Relaxed surfaces of SmPdIn (P-62m)

Miller indices refer to the conventional cell with roughly a = 7.8 Å, c = 3.9 Å. A slab's termination, or an adsorbate's site, needn't be the most stable one. Unless it was free, the lattice is the bulk crystal's, which may come from another functional.

A (0001) slab (6 In, 6 Pd and 6 Sm atoms), relaxed in r2SCAN with the first 9 atoms held:
18
Lattice="7.7543 0 0 -3.8771 6.7154 0 0 0 21.2978" pbc="T T F"
Pd 0 0 6.541
Sm 3.069 0 6.642
Sm -1.534 2.657 6.642
Sm 2.343 4.058 6.642
In 5.771 0 8.426
In 0.991 1.717 8.426
Pd 3.877 2.238 8.426
Pd 0 4.477 8.426
In -2.886 4.998 8.426
Pd 0 0 10.432
Sm 3.12 0 10.422
Sm -1.56 2.702 10.422
Sm 2.317 4.014 10.422
Pd 3.877 2.238 12.217
Pd 0 4.477 12.217
In 5.695 0 12.411
In 1.03 1.784 12.411
In -2.847 4.932 12.411

A (0001) slab with S added as an adsorbate (6 In, 6 Pd, 1 S and 6 Sm atoms), relaxed in r2SCAN with the first 9 atoms held:
19
Lattice="7.7543 0 0 -3.8771 6.7154 0 0 0 21.2978" pbc="T T F"
In 5.731 0 6.426
In 1.012 1.752 6.426
In -2.866 4.963 6.426
Pd 3.877 2.238 6.617
Pd 0 4.477 6.617
Pd 0 0 8.426
Sm 3.18 0 8.426
Sm -1.59 2.754 8.426
Sm 2.287 3.961 8.426
In 0.982 1.779 10.386
Pd 3.878 2.239 10.353
In -2.827 4.975 10.386
In 1.845 6.676 10.386
Pd 0 4.477 10.541
Pd 0 0 12.201
Sm 3.029 0.129 12.297
Sm 6.128 2.558 12.297
Sm 2.475 4.028 12.297
S 3.877 2.238 13.803

A (0001) slab with S added as an adsorbate (6 In, 6 Pd, 1 S and 6 Sm atoms), relaxed in r2SCAN with the first 9 atoms held:
19
Lattice="7.7543 0 0 -3.8771 6.7154 0 0 0 21.2978" pbc="T T F"
In 5.731 0 6.426
In 1.012 1.752 6.426
In -2.866 4.963 6.426
Pd 3.877 2.238 6.617
Pd 0 4.477 6.617
Pd 0 0 8.426
Sm 3.18 0 8.426
Sm -1.59 2.754 8.426
Sm 2.287 3.961 8.426
In -2.874 4.977 10.213
In 1.051 1.739 10.461
Pd 3.911 2.211 10.504
Pd 0.007 4.434 10.504
In 1.846 6.675 10.461
Sm -1.552 2.688 12.236
Sm 2.525 4.027 12.264
Sm -0.873 6.543 12.264
Pd -3.875 6.712 12.253
S -2.778 4.811 13.529
